Relaxed surfaces of CaZr3N4 (Pm-3m)

Miller indices refer to the conventional cell with roughly a = 4.6 Å. A slab's termination, or an adsorbate's site, needn't be the most stable one. Unless it was free, the lattice is the bulk crystal's, which may come from another functional.

A (100) slab with CaN2Zr beyond the crystal's formula (Ca3N10Zr7), relaxed in r2SCAN+rVV10:
20
Lattice="4.6185 0 0 0 4.6185 0 0 0 24.2571" pbc="T T F"
Ca 0 0 7.28
N 2.309 0 7.611
N 0 2.309 7.611
Zr 2.309 2.309 7.686
N 0 0 9.794
Zr 2.309 0 9.833
Zr 0 2.309 9.833
N 2.309 2.309 9.786
Ca 0 0 12.129
N 2.309 0 12.129
N 0 2.309 12.129
Zr 2.309 2.309 12.129
Zr 2.309 0 14.424
Zr 0 2.309 14.424
N 0 0 14.463
N 2.309 2.309 14.471
N 2.309 0 16.646
N 0 2.309 16.646
Zr 2.309 2.309 16.571
Ca 0 0 16.978

A (100) slab with N2Zr2 beyond the crystal's formula (Ca2N10Zr8), relaxed in r2SCAN+rVV10:
20
Lattice="4.6185 0 0 0 4.6185 0 0 0 24.2571" pbc="T T F"
N 0 0 7.425
N 2.309 2.309 7.507
Zr 2.309 0 7.638
Zr 0 2.309 7.638
Ca 0 0 9.828
N 2.309 0 9.795
N 0 2.309 9.795
Zr 2.309 2.309 9.815
N 0 0 12.129
Zr 2.309 0 12.129
Zr 0 2.309 12.129
N 2.309 2.309 12.129
Ca 0 0 14.43
Zr 2.309 2.309 14.442
N 2.309 0 14.462
N 0 2.309 14.462
Zr 2.309 0 16.619
Zr 0 2.309 16.619
N 0 0 16.832
N 2.309 2.309 16.75

A (100) slab with Ca2N2 beyond the crystal's formula (Ca6N18Zr12), relaxed in r2SCAN+rVV10:
36
Lattice="4.6185 0 0 0 9.2371 0 0 0 24.2571" pbc="T T F"
Ca 0 4.621 7.271
Ca 0 9.235 7.271
N 2.309 4.799 7.617
N 0 6.928 7.565
Zr 2.309 6.928 7.633
N 2.309 9.057 7.617
N 0 0.084 9.719
Zr 2.309 0.125 9.673
N 0 4.535 9.719
Zr 2.309 4.494 9.673
N 2.309 6.928 9.746
Zr 0 6.928 9.776
N 2.309 2.309 9.961
Zr 0 2.309 10.059
Zr 2.309 6.928 12.02
Ca 0 0 12.129
N 2.309 0 12.129
Ca 0 4.619 12.129
N 2.309 4.619 12.129
N 0 6.928 12.086
N 0 2.309 12.171
Zr 2.309 2.309 12.237
Zr 0 6.928 14.199
N 2.309 6.928 14.296
Zr 0 2.309 14.481
N 2.309 2.309 14.511
N 0 4.703 14.538
N 0 9.153 14.538
Zr 2.309 4.743 14.584
Zr 2.309 9.112 14.584
N 2.309 0.18 16.64
Zr 2.309 2.309 16.624
N 2.309 4.438 16.64
N 0 2.309 16.692
Ca 0 0.002 16.986
Ca 0 4.617 16.986

A (100) slab with Ca2N2Zr2 beyond the crystal's formula (Ca6N18Zr14), relaxed in r2SCAN+rVV10:
38
Lattice="6.5316 0 0 0 6.5316 0 0 0 24.2571" pbc="T T F"
Ca 6.453 0.079 7.22
Ca 3.345 3.187 7.22
N 1.633 4.899 7.529
N 1.633 1.633 7.564
N 4.899 4.899 7.564
Zr 0.138 3.404 7.656
Zr 3.128 6.394 7.656
N 3.274 0.008 9.811
N 6.511 0.021 9.772
Zr 1.633 1.633 9.782
N 3.286 3.245 9.772
N 6.523 3.258 9.811
Zr 1.633 4.899 9.825
Zr 4.899 4.899 9.782
Zr 4.899 1.633 9.923
Ca 0 0 12.129
Zr 3.266 0 12.129
N 1.633 1.633 12.129
N 4.899 1.633 12.073
Zr 0 3.266 12.129
Ca 3.266 3.266 12.129
N 4.899 4.899 12.129
N 1.633 4.899 12.185
Zr 1.633 4.899 14.334
Zr 4.899 1.633 14.433
N 0.008 3.274 14.446
N 3.258 6.523 14.446
Zr 1.633 1.633 14.475
N 3.245 3.286 14.485
Zr 4.899 4.899 14.475
N 0.021 6.511 14.485
Zr 3.404 0.138 16.601
Zr 6.394 3.128 16.601
N 1.633 1.633 16.693
N 4.899 1.633 16.728
N 4.899 4.899 16.693
Ca 3.187 3.345 17.037
Ca 0.079 6.453 17.037
